Relaxed structures: P21212 Pd7Se4(010) on Pnma TiSi(110)

3 cells of Pd7Se4(010) on 3 of TiSi(110), with [101] along [1-11]; the film is strained by +2.3% and −2.3% in the plane and +0.5% along its normal. The learned potential PET-MAD placed the film on the substrate, for up to three pairs of terminations. DFT then relaxed up to 6 Å on each side of the interface, with the rest of the substrate held and the rest of the film rigid, and the same atoms of each slab alone.

The interface (63 Pd, 36 Se, 48 Si and 48 Ti atoms), relaxed in r2SCAN+rVV10:
195
Lattice="4.9881 7.4433 0 -9.9762 7.4433 0 0 0 40.96" pbc="T T F"
Si -8.141 8.054 6.716
Si -3.152 8.054 6.716
Si 1.836 8.054 6.716
Ti -5.627 7.457 7.333
Ti -0.639 7.457 7.333
Ti 4.349 7.457 7.333
Ti 0.602 2.746 7.834
Ti -4.386 10.189 7.834
Ti 0.602 10.189 7.834
Si -1.855 2.145 7.917
Si -6.843 9.588 7.917
Si -1.855 9.588 7.917
Si -4.355 5.261 8.187
Si 0.633 5.261 8.187
Si -4.355 12.705 8.187
Ti -1.896 4.509 8.845
Ti -6.884 11.953 8.845
Ti -1.896 11.953 8.845
Ti -8.123 7.362 9.244
Ti -3.135 7.362 9.244
Ti 1.853 7.362 9.244
Si -5.708 6.593 9.664
Si -0.72 6.593 9.664
Si 4.268 6.593 9.664
Si -3.172 2.371 9.968
Si -8.161 9.814 9.968
Si -3.172 9.814 9.968
Ti -0.628 1.622 10.342
Ti -5.616 9.065 10.342
Ti -0.628 9.065 10.342
Ti -4.343 4.509 10.783
Ti 0.645 4.509 10.783
Ti -4.343 11.952 10.783
Si -1.756 3.751 11.249
Si -6.744 11.195 11.249
Si -1.756 11.195 11.249
Si -9.251 6.955 11.516
Si -4.263 6.955 11.516
Si 0.725 6.955 11.516
Ti -6.847 6.202 11.936
Ti -1.859 6.202 11.936
Ti 3.129 6.202 11.936
Ti -8.121 9.07 12.388
Ti -3.133 9.07 12.388
Ti 1.855 9.07 12.388
Si -0.722 0.879 12.805
Si -5.71 8.322 12.805
Si -0.722 8.322 12.805
Si -3.216 4.101 13.084
Si 1.772 4.101 13.084
Si -3.216 11.544 13.084
Ti -0.639 3.353 13.501
Ti -5.627 10.796 13.501
Ti -0.639 10.796 13.501
Ti -4.359 6.222 13.963
Ti 0.652 6.225 13.964
Ti -4.345 13.668 13.984
Si -6.777 5.478 14.387
Si -1.762 5.474 14.386
Si 3.238 5.464 14.407
Si 0.727 8.724 14.612
Si 0.724 1.251 14.669
Si -4.265 8.702 14.66
Ti -6.833 7.937 15.12
Ti -1.853 7.947 15.098
Ti 3.131 7.939 15.086
Ti 1.895 3.374 15.545
Ti -3.116 3.381 15.596
Ti -3.117 10.825 15.566
Si -0.712 2.614 15.982
Si -5.667 10.086 15.995
Si -0.708 10.058 15.986
Si 1.785 5.829 16.239
Si -3.184 5.887 16.226
Si -3.202 13.284 16.289
Ti -5.579 5.076 16.581
Ti -0.626 5.091 16.661
Ti -5.63 12.558 16.733
Ti 0.558 7.902 16.933
Ti -9.353 7.948 17.114
Ti -4.369 7.958 17.111
Si -6.804 7.189 17.645
Si 3.07 7.321 17.564
Si -1.779 7.182 17.699
Si 0.767 2.986 17.785
Si 0.732 10.278 17.896
Si -4.24 10.392 17.909
Ti -1.772 2.318 18.323
Ti -6.776 9.668 18.275
Ti -1.801 9.773 18.303
Ti -3.109 5.036 18.595
Ti 1.907 5.211 18.698
Ti -3.169 12.596 18.776
Si -5.638 4.826 19.012
Si -0.595 4.522 19.143
Pd 1.374 8.014 19.343
Si -5.572 11.75 19.308
Pd 4.383 6.674 19.359
Pd -3.246 7.682 19.491
Pd -6.179 7.196 19.914
Pd 1.116 2.944 20.067
Pd 0.484 10.387 20.211
Se -8.718 7.782 20.574
Se 0.057 6.186 20.714
Se -2.557 9.816 20.716
Pd -1.938 3.856 20.919
Se -4 5.66 20.925
Se -6.313 9.873 20.876
Pd 3.086 4.987 21.169
Pd -1.492 12.029 21.16
Se 2.855 7.567 21.338
Pd -4.241 11.53 21.466
Pd -0.461 1.738 21.986
Pd -2.096 6.908 21.968
Pd 0.687 4.37 22.344
Pd -7.759 6.556 22.413
Pd -0.83 9.217 22.366
Se -2.192 3.136 23.333
Pd -4.502 3.967 23.337
Pd -6.238 8.845 23.305
Se -5.383 12.927 23.346
Se -3.885 8.036 23.364
Pd 2.26 6.429 23.5
Se 1.549 2.499 23.817
Se 0.012 7.441 23.907
Pd -2.915 10.213 23.875
Se -1.7 12.386 23.9
Pd -1.238 5.272 23.98
Pd -9.538 7.703 24.015
Pd -3.694 6.176 24.848
Pd -5.33 11.08 24.821
Pd 3.002 8.693 24.861
Pd 2.002 4.447 25.32
Pd -6.312 6.928 25.32
Pd 0.339 9.409 25.32
Pd 0.524 2.06 26.207
Se -3.972 4.166 26.154
Se -0.344 4.551 26.241
Se 2.679 6.647 26.154
Se -8.658 7.032 26.241
Pd -1.139 7.022 26.207
Se -5.634 9.128 26.154
Se -2.007 9.514 26.241
Pd -2.801 11.985 26.207
Pd -2.112 2.893 27.047
Pd -3.775 7.855 27.047
Pd -5.438 12.818 27.047
Pd -5.357 5.565 27.552
Pd 1.294 8.047 27.552
Pd -7.02 10.528 27.552
Se -0.648 1.582 28.49
Se -2.311 6.544 28.49
Se -3.974 11.506 28.49
Pd -0.011 5.68 28.556
Pd -8.325 8.161 28.556
Pd -1.674 10.642 28.556
Pd -3.358 4.397 29.05
Se 2.144 4.701 29.111
Pd 3.293 6.878 29.05
Se -6.169 7.182 29.111
Pd -5.021 9.359 29.05
Se 0.482 9.663 29.111
Pd -0.864 3.451 29.988
Pd -2.526 8.413 29.988
Pd -4.189 13.375 29.988
Pd -6.492 5.175 30.476
Pd 0.159 7.656 30.476
Pd -8.155 10.137 30.476
Pd -3.334 2.614 31.346
Pd 3.317 5.095 31.346
Se -0.522 5.437 31.334
Pd -4.997 7.576 31.346
Se -8.835 7.918 31.334
Se -2.185 10.399 31.334
Se -4.136 5.116 31.396
Se 2.515 7.597 31.396
Se -5.799 10.078 31.396
Pd -0.741 1.822 32.203
Pd -2.404 6.784 32.203
Pd -4.067 11.746 32.203
Pd 0.917 3.995 32.698
Pd -7.397 6.476 32.698
Pd -0.746 8.957 32.698
Pd -4.526 3.942 33.536
Pd 2.125 6.424 33.536
Pd -6.189 8.905 33.536
Se -2.256 3.058 33.688
Se -3.919 8.02 33.688
Se -5.582 12.982 33.688
Pd -1.148 5.198 33.946
Pd -9.461 7.679 33.946
Pd -2.811 10.16 33.946
Se 0.019 7.31 34.289
Se -8.295 9.791 34.289
Se -1.644 12.272 34.289

The strained slab of P21212 Pd7Se4(010) alone (63 Pd and 36 Se atoms), relaxed in r2SCAN+rVV10:
99
Lattice="4.9881 7.4433 0 -9.9762 7.4433 0 0 0 28" pbc="T T F"
Se -8.01 6.934 6.745
Se -3.642 6.707 6.821
Se 0.486 4.669 6.993
Pd -5.792 7.758 7.248
Se -1.743 10.73 7.677
Pd -4.973 4.95 7.936
Se 2.408 7.54 7.934
Pd -3.461 8.942 7.896
Pd -1.758 4.3 7.962
Pd -5.027 14.161 8.048
Pd 2.879 4.913 8.12
Pd -8.186 8.957 8.08
Se -5.925 10.098 8.078
Pd 1.331 9.781 8.287
Pd 0.069 6.577 8.434
Pd -3.897 11.559 8.701
Pd -0.922 1.661 8.914
Pd -7.329 6.216 8.996
Pd -2.779 6.441 9.076
Pd 0.71 3.77 9.23
Pd -1.014 9.098 9.322
Se -5.481 12.905 10.216
Se -2.275 3.126 10.27
Pd -6.233 8.845 10.329
Pd -4.534 3.984 10.433
Pd 2.209 6.47 10.364
Se -3.914 8.094 10.388
Pd -1.097 5.203 10.83
Pd -9.395 7.608 10.771
Se 1.58 2.382 10.945
Se -0.05 7.429 10.851
Pd -2.915 10.225 10.885
Se -1.725 12.367 10.927
Pd -3.648 6.185 11.82
Pd 2.983 8.661 11.784
Pd -5.392 11.085 11.778
Pd 1.952 4.425 12.277
Pd -6.362 6.906 12.277
Pd 0.289 9.387 12.277
Se -4.021 4.145 13.11
Se 2.629 6.626 13.11
Se -5.684 9.107 13.11
Pd 0.474 2.039 13.163
Se -0.394 4.53 13.197
Se -8.708 7.011 13.197
Pd -1.188 7.001 13.163
Se -2.057 9.492 13.197
Pd -2.851 11.963 13.163
Pd -2.162 2.872 14.003
Pd -3.825 7.834 14.003
Pd -5.487 12.796 14.003
Pd -5.407 5.544 14.508
Pd 1.244 8.025 14.508
Pd -7.069 10.506 14.508
Se -0.698 1.56 15.447
Se -2.36 6.523 15.447
Se -4.023 11.485 15.447
Pd -0.061 5.658 15.512
Pd -8.374 8.139 15.512
Pd -1.724 10.62 15.512
Pd -3.408 4.376 16.006
Pd 3.243 6.857 16.006
Pd -5.071 9.338 16.006
Se 2.095 4.68 16.068
Se -6.219 7.161 16.068
Se 0.432 9.642 16.068
Pd -0.913 3.429 16.945
Pd -2.576 8.392 16.945
Pd -4.239 13.354 16.945
Pd 1.772 2.673 17.432
Pd -6.542 5.154 17.432
Pd 0.109 7.635 17.432
Pd -3.383 2.593 18.303
Pd 3.267 5.074 18.303
Se -0.572 5.415 18.291
Pd -5.046 7.555 18.303
Se -8.885 7.896 18.291
Se -2.234 10.377 18.291
Se -4.186 5.095 18.353
Se 2.465 7.576 18.353
Se -5.848 10.057 18.353
Pd -0.791 1.8 19.159
Pd -2.454 6.763 19.159
Pd -4.116 11.725 19.159
Pd 0.867 3.974 19.654
Pd -7.446 6.455 19.654
Pd -0.796 8.936 19.654
Pd -4.576 3.921 20.492
Pd 2.075 6.402 20.492
Pd -6.238 8.883 20.492
Se -2.306 3.037 20.645
Se -3.968 7.999 20.645
Se -5.631 12.961 20.645
Pd -1.198 5.176 20.902
Pd -9.511 7.658 20.902
Pd -2.86 10.139 20.902
Se -0.031 7.289 21.246
Se -8.344 9.77 21.246
Se -1.693 12.251 21.246

The interface (63 Pd, 36 Se, 48 Si and 48 Ti atoms), relaxed in r2SCAN+rVV10:
195
Lattice="4.9881 7.4433 0 -9.9762 7.4433 0 0 0 40.32" pbc="T T F"
Si -5.536 4.837 6.638
Si -0.548 4.837 6.638
Ti -3.042 5.649 6.567
Ti 1.946 5.649 6.567
Si -5.536 12.28 6.638
Ti -3.042 13.092 6.567
Si -8.194 8.117 6.862
Si -3.206 8.117 6.862
Si 1.782 8.117 6.862
Ti -5.611 7.326 7.516
Ti -0.623 7.326 7.516
Ti 4.365 7.326 7.516
Ti 0.637 2.788 7.943
Ti -4.351 10.232 7.943
Ti 0.637 10.232 7.943
Si -1.806 2.088 8.113
Si -6.794 9.532 8.113
Si -1.806 9.532 8.113
Si -4.306 5.229 8.626
Si 0.682 5.229 8.626
Si -4.306 12.672 8.626
Ti -1.872 4.489 9
Ti -6.86 11.932 9
Ti -1.872 11.932 9
Ti -8.126 7.371 9.445
Ti -3.138 7.371 9.445
Ti 1.85 7.371 9.445
Si -5.734 6.614 9.908
Si -0.746 6.614 9.908
Si 4.242 6.614 9.908
Si -8.173 9.805 10.141
Si -3.185 9.805 10.141
Si 1.804 9.805 10.141
Ti -0.634 1.622 10.546
Ti -5.622 9.065 10.546
Ti -0.634 9.065 10.546
Ti -4.353 4.475 11.052
Ti 0.636 4.475 11.052
Ti -4.353 11.918 11.052
Si -1.774 3.738 11.449
Si -6.762 11.181 11.449
Si -1.774 11.181 11.449
Si -9.254 6.939 11.719
Si -4.266 6.939 11.719
Si 0.722 6.939 11.719
Ti -6.843 6.191 12.136
Ti -1.855 6.191 12.136
Ti 3.133 6.191 12.136
Ti -8.121 9.07 12.606
Ti -3.133 9.07 12.606
Ti 1.855 9.07 12.606
Si -0.714 0.881 13.019
Si -5.709 8.319 13.029
Si -0.724 8.327 13.034
Si -3.225 4.095 13.303
Si 1.779 4.094 13.319
Si -3.199 11.541 13.344
Ti -0.644 3.349 13.714
Ti -5.614 10.783 13.715
Ti -0.648 10.795 13.751
Ti -4.347 6.239 14.188
Ti 0.616 6.238 14.169
Ti -4.342 13.681 14.194
Si -1.798 5.495 14.564
Si 3.254 5.459 14.603
Si -6.737 5.489 14.65
Si 0.735 1.279 14.876
Si -4.234 8.729 14.857
Si 0.717 8.734 14.887
Ti 3.141 7.949 15.302
Ti -6.812 7.986 15.381
Ti -1.829 7.96 15.367
Ti -3.122 3.417 15.765
Ti 1.857 3.398 15.814
Ti -3.089 10.832 15.861
Si -0.734 2.613 16.213
Si -5.632 10.113 16.197
Si -0.63 10.113 16.283
Si 1.775 5.916 16.352
Si -3.19 5.871 16.455
Si -3.165 13.376 16.466
Ti -0.626 5.103 16.757
Ti -5.581 12.538 16.909
Ti -5.579 5.162 16.952
Ti -4.315 8.008 17.244
Ti -9.307 8.012 17.305
Ti 0.668 8.017 17.32
Si 3.144 7.188 17.771
Si -1.757 7.103 17.915
Si -6.784 7.318 18.044
Si 0.534 3.168 18.119
Si -3.389 4.152 18.278
Si -4.318 10.445 18.258
Ti -6.916 9.952 18.358
Pd 1.832 5.218 18.547
Ti -1.628 9.597 18.543
Ti -1.822 2.056 18.602
Pd -3.046 12.515 18.612
Pd -1.196 4.597 19.299
Pd -3.522 6.316 19.387
Pd -5.446 14.179 19.514
Pd -5.467 4.357 19.563
Pd -5.226 8.522 19.646
Pd -0.059 6.974 19.674
Se 0.794 9.387 19.665
Pd -8.877 8.948 19.805
Pd -3.151 10.292 20.52
Se 2.16 3.783 20.558
Se -2.197 7.984 20.675
Se -4.348 12.398 20.877
Se -1.018 2.072 20.981
Se -5.72 6.503 21.01
Pd 2.301 7.739 21.219
Pd -5.813 10.415 21.596
Pd 0.842 5.468 21.817
Pd -7.378 8.164 21.962
Pd -0.746 10.482 21.952
Se -3.009 4.189 22.797
Pd -0.702 3.363 23.046
Se 3.73 6.628 22.955
Pd -2.125 8.232 23.097
Se -4.423 9.09 23.065
Pd -3.852 13.29 23.056
Se 0.076 7.189 23.392
Pd 2.755 4.467 23.51
Pd -5.49 6.92 23.485
Pd 1.231 9.39 23.459
Se -8.418 9.744 23.529
Se -1.665 12.167 23.49
Pd -3.046 5.971 24.415
Pd -1.37 1.037 24.466
Pd -4.693 10.988 24.474
Pd -0.364 5.274 24.918
Pd -8.677 7.755 24.918
Pd -2.026 10.236 24.918
Se -1.041 3.073 25.751
Pd -5.537 5.179 25.805
Se 1.983 5.169 25.839
Se -6.331 7.65 25.839
Pd 1.114 7.66 25.805
Se -2.704 8.036 25.751
Pd -7.199 10.142 25.805
Se 0.32 10.131 25.839
Se -4.366 12.998 25.751
Pd -2.9 4.346 26.645
Pd 3.751 6.828 26.645
Pd -4.563 9.309 26.645
Pd 0.344 1.674 27.15
Pd -1.318 6.636 27.15
Pd -2.981 11.598 27.15
Se -4.365 5.658 28.088
Se 2.286 8.139 28.088
Se -6.027 10.62 28.088
Pd 1.649 4.041 28.154
Pd -6.664 6.522 28.154
Pd -0.013 9.003 28.154
Pd -1.654 2.843 28.648
Pd -3.317 7.805 28.648
Pd -4.98 12.767 28.648
Se -0.506 5.019 28.709
Se -8.82 7.5 28.709
Se -2.169 9.982 28.709
Pd -4.149 3.789 29.586
Pd 2.502 6.27 29.586
Pd -5.812 8.751 29.586
Pd -0.183 7.027 30.073
Pd -8.497 9.508 30.073
Pd -1.846 11.989 30.073
Se 2.16 4.284 30.932
Pd -1.679 4.625 30.944
Se -6.153 6.765 30.932
Se 0.497 9.246 30.932
Pd -3.342 9.588 30.944
Pd -5.004 14.55 30.944
Se -0.877 2.123 30.994
Se -2.539 7.086 30.994
Se -4.202 12.048 30.994
Pd -4.271 5.418 31.801
Pd 2.38 7.899 31.801
Pd -5.934 10.38 31.801
Pd 0.721 5.726 32.296
Pd -7.592 8.207 32.296
Pd -0.941 10.688 32.296
Pd -0.487 3.297 33.133
Pd -2.149 8.259 33.133
Pd -3.812 13.222 33.133
Se -2.757 4.181 33.286
Se 3.894 6.663 33.286
Se -4.419 9.144 33.286
Pd 2.786 4.523 33.544
Pd -5.527 7.004 33.544
Pd 1.124 9.485 33.544
Se -0.043 7.373 33.887
Se -8.357 9.854 33.887
Se -1.706 12.335 33.887

The interface (63 Pd, 36 Se, 48 Si and 48 Ti atoms), relaxed in r2SCAN+rVV10:
195
Lattice="4.9881 7.4433 0 -9.9762 7.4433 0 0 0 40.32" pbc="T T F"
Ti -3.042 5.649 6.519
Ti 1.946 5.649 6.519
Ti -3.042 13.092 6.519
Si -5.536 4.837 6.59
Si -0.548 4.837 6.59
Si -5.536 12.28 6.59
Si -8.194 8.117 6.814
Si -3.206 8.117 6.814
Si 1.782 8.117 6.814
Ti -5.611 7.326 7.468
Ti -0.623 7.326 7.468
Ti 4.365 7.326 7.468
Ti 0.637 2.788 7.895
Ti -4.351 10.232 7.895
Ti 0.637 10.232 7.895
Si -1.806 2.088 8.065
Si -6.794 9.532 8.065
Si -1.806 9.532 8.065
Si -4.306 5.229 8.578
Si 0.682 5.229 8.578
Si -4.306 12.672 8.578
Ti -1.872 4.489 8.952
Ti -6.86 11.932 8.952
Ti -1.872 11.932 8.952
Ti -8.126 7.371 9.397
Ti -3.138 7.371 9.397
Ti 1.85 7.371 9.397
Si -5.734 6.614 9.86
Si -0.746 6.614 9.86
Si 4.242 6.614 9.86
Si -8.173 9.805 10.094
Si -3.185 9.805 10.094
Si 1.804 9.805 10.094
Ti -0.634 1.622 10.498
Ti -5.622 9.065 10.498
Ti -0.634 9.065 10.498
Ti -4.353 4.475 11.005
Ti 0.636 4.475 11.005
Ti -4.353 11.918 11.005
Si -1.774 3.738 11.401
Si -6.762 11.181 11.401
Si -1.774 11.181 11.401
Si -9.254 6.939 11.671
Si -4.266 6.939 11.671
Si 0.722 6.939 11.671
Ti -6.843 6.191 12.088
Ti -1.855 6.191 12.088
Ti 3.133 6.191 12.088
Ti -8.121 9.07 12.559
Ti -3.133 9.07 12.559
Ti 1.855 9.07 12.559
Si -0.71 0.876 12.991
Si -5.719 8.317 12.983
Si -0.71 8.323 12.961
Si -3.235 11.546 13.231
Si -3.205 4.093 13.267
Si 1.78 4.102 13.276
Ti -0.628 3.33 13.713
Ti -5.633 10.791 13.685
Ti -0.645 10.798 13.653
Ti -4.368 6.219 14.124
Ti 0.654 6.23 14.162
Ti -4.379 13.663 14.15
Si -6.821 5.506 14.51
Si -1.741 5.463 14.552
Si 3.202 5.47 14.622
Si -4.264 8.694 14.815
Si 0.745 8.701 14.818
Si 0.731 1.219 14.893
Ti -1.819 7.944 15.237
Ti -6.828 7.933 15.336
Ti 3.145 7.947 15.279
Ti -3.07 10.789 15.638
Ti -3.101 3.373 15.735
Ti 1.858 3.376 15.749
Si -0.665 10.085 16.103
Si -0.704 2.594 16.226
Si -5.678 10.068 16.161
Si -3.177 5.876 16.356
Si 1.768 5.873 16.526
Si -3.248 13.195 16.474
Ti -5.616 5.106 16.612
Ti -0.621 5.086 16.851
Ti -5.707 12.491 16.976
Ti -4.3 7.967 17.255
Ti 0.681 8.094 17.273
Ti -9.33 7.965 17.445
Si -1.783 7.253 17.733
Si -6.772 7.005 17.833
Si 3.174 7.272 17.863
Si -4.114 10.483 17.896
Si -4.36 3.392 18.022
Si 0.803 3.031 18.057
Ti -1.659 9.637 18.341
Ti -1.973 2.374 18.457
Ti -6.622 9.616 18.478
Pd -2.993 5.256 18.625
Se 2.94 4.658 19.249
Pd -5.858 5.086 19.256
Se -0.68 4.447 19.464
Se -4.942 7.553 19.645
Se -8.455 7.023 19.705
Se 0.652 9.121 19.712
Pd -0.716 6.988 19.837
Pd -4.864 11.368 19.89
Pd 4.033 7.986 19.95
Pd 1.325 2.033 20.175
Se -2.576 10.622 20.363
Pd -4.047 3.87 20.905
Pd 2.244 6.302 20.959
Pd -5.973 9.119 21.154
Pd -3.017 8.22 21.275
Pd -1.411 3.053 21.414
Pd -4.767 13.406 21.645
Se -3.67 5.933 22.159
Se 2.863 8.301 22.252
Pd -0.054 5.576 22.424
Se -5.394 11.089 22.43
Se 0.88 3.182 22.512
Se -0.805 7.995 22.502
Pd -1.518 10.667 22.529
Se -7.371 5.707 22.64
Pd -8.197 8.092 22.568
Pd 1.063 9.67 23.199
Pd 2.696 4.849 23.265
Pd -5.49 7.236 23.252
Pd -2.423 4.568 23.699
Pd -4.02 9.562 23.72
Pd 4.235 7.129 23.836
Se 1.257 6.116 24.719
Se -7.056 8.597 24.719
Se -0.406 11.078 24.719
Pd 0.62 2.018 24.785
Pd -1.042 6.98 24.785
Pd -2.705 11.942 24.785
Se -1.535 2.996 25.34
Pd -4.346 5.782 25.279
Se -3.198 7.959 25.34
Pd 2.305 8.263 25.279
Pd -6.009 10.744 25.279
Se -4.861 12.921 25.34
Pd 1.46 4.249 26.224
Pd -6.853 6.73 26.224
Pd -0.202 9.211 26.224
Pd -1.206 5.007 26.724
Pd -9.519 7.488 26.724
Pd -2.868 9.969 26.724
Se 1.132 2.252 27.553
Pd -2.693 2.625 27.608
Se -3.55 5.114 27.646
Se -0.53 7.214 27.553
Pd -4.355 7.587 27.608
Se 3.1 7.595 27.646
Se -5.213 10.076 27.646
Se -2.193 12.176 27.553
Pd -6.018 12.549 27.608
Pd 1.323 5.937 28.458
Pd -6.991 8.418 28.458
Pd -0.34 10.899 28.458
Pd -0.24 3.638 28.937
Pd -1.903 8.6 28.937
Pd -3.566 13.562 28.937
Pd -1.536 1.28 29.855
Se 2.835 4.704 29.912
Pd -3.199 6.242 29.855
Se -5.478 7.185 29.912
Se 1.172 9.666 29.912
Pd -4.861 11.204 29.855
Pd -6.514 5.007 30.483
Se -1.063 5.255 30.484
Pd 0.136 7.488 30.483
Se -9.376 7.736 30.484
Pd -8.177 9.969 30.483
Se -2.726 10.217 30.484
Pd -3.941 4.136 31.434
Pd 2.71 6.617 31.434
Pd -5.603 9.098 31.434
Pd -1.155 3.11 31.782
Pd -2.817 8.072 31.782
Pd -4.48 13.034 31.782
Pd 0.252 5.548 32.636
Pd -8.062 8.029 32.636
Pd -1.411 10.51 32.636
Se 1.187 3.147 32.846
Se -7.126 5.628 32.846
Se -0.476 8.109 32.846
Se -3.57 6.019 32.962
Se 3.081 8.5 32.962
Se -5.232 10.981 32.962
Pd 2.807 4.865 33.437
Pd -5.506 7.346 33.437
Pd 1.144 9.827 33.437
Pd -2.074 4.446 33.862
Pd 4.577 6.927 33.862
Pd -3.737 9.408 33.862

The strained slab of P21212 Pd7Se4(010) alone (63 Pd and 36 Se atoms), relaxed in r2SCAN+rVV10:
99
Lattice="4.9881 7.4433 0 -9.9762 7.4433 0 0 0 28" pbc="T T F"
Se 2.871 4.521 6.839
Se -5.443 7.002 6.839
Se 1.208 9.483 6.839
Pd -1.51 1.195 7.152
Pd -3.173 6.157 7.152
Pd -4.836 11.12 7.152
Se -0.944 5.238 7.431
Se -9.258 7.719 7.431
Se -2.607 10.2 7.431
Pd -6.495 4.95 7.574
Pd 0.155 7.431 7.574
Pd -8.158 9.913 7.574
Pd -4.029 3.889 8.376
Pd 2.622 6.37 8.376
Pd -5.692 8.851 8.376
Pd -1.392 3.276 8.851
Pd -3.055 8.238 8.851
Pd -4.718 13.2 8.851
Se -3.716 5.972 9.668
Se 2.935 8.454 9.668
Se -5.378 10.935 9.668
Se 0.941 3.112 9.791
Se -7.372 5.593 9.791
Pd 0.071 5.608 9.777
Pd -8.242 8.089 9.777
Se -0.721 8.075 9.791
Pd -1.592 10.57 9.777
Pd 2.739 4.74 10.593
Pd -5.575 7.221 10.593
Pd 1.076 9.702 10.593
Pd -2.37 4.578 11.081
Pd 4.281 7.059 11.081
Pd -4.033 9.54 11.081
Se 1.254 6.059 12.019
Se -7.06 8.54 12.019
Se -0.409 11.021 12.019
Pd 0.617 1.961 12.084
Pd -1.046 6.924 12.084
Pd -2.709 11.886 12.084
Se -1.539 2.94 12.64
Pd -4.35 5.725 12.579
Se -3.202 7.902 12.64
Pd 2.301 8.206 12.579
Pd -6.013 10.687 12.579
Se -4.864 12.864 12.64
Pd 1.457 4.193 13.523
Pd -6.857 6.674 13.523
Pd -0.206 9.155 13.523
Pd -1.209 4.951 14.024
Pd -9.523 7.432 14.024
Pd -2.872 9.913 14.024
Se 1.129 2.195 14.852
Pd -2.696 2.568 14.907
Se -3.554 5.057 14.946
Se -0.534 7.157 14.852
Pd -4.359 7.53 14.907
Se 3.097 7.538 14.946
Se -5.217 10.019 14.946
Se -2.197 12.12 14.852
Pd -6.022 12.492 14.907
Pd 1.319 5.88 15.757
Pd -6.995 8.361 15.757
Pd -0.344 10.842 15.757
Pd -0.244 3.581 16.236
Pd -1.907 8.543 16.236
Pd -3.57 13.506 16.236
Pd -1.54 1.223 17.155
Se 2.831 4.648 17.211
Pd -3.202 6.185 17.155
Se -5.482 7.129 17.211
Se 1.169 9.61 17.211
Pd -4.865 11.147 17.155
Pd -6.518 4.95 17.782
Se -1.066 5.199 17.783
Pd 0.133 7.431 17.782
Se -9.38 7.68 17.783
Pd -8.181 9.912 17.782
Se -2.729 10.161 17.783
Pd -3.944 4.079 18.733
Pd 2.706 6.56 18.733
Pd -5.607 9.041 18.733
Pd -1.158 3.054 19.081
Pd -2.821 8.016 19.081
Pd -4.484 12.978 19.081
Pd 0.248 5.491 19.935
Pd -8.066 7.972 19.935
Pd -1.415 10.453 19.935
Se 1.183 3.09 20.145
Se -7.13 5.571 20.145
Se -0.479 8.052 20.145
Se -3.574 5.962 20.261
Se 3.077 8.444 20.261
Se -5.236 10.925 20.261
Pd 2.803 4.808 20.736
Pd -5.51 7.289 20.736
Pd 1.141 9.77 20.736
Pd -2.078 4.389 21.162
Pd 4.573 6.87 21.162
Pd -3.741 9.351 21.162
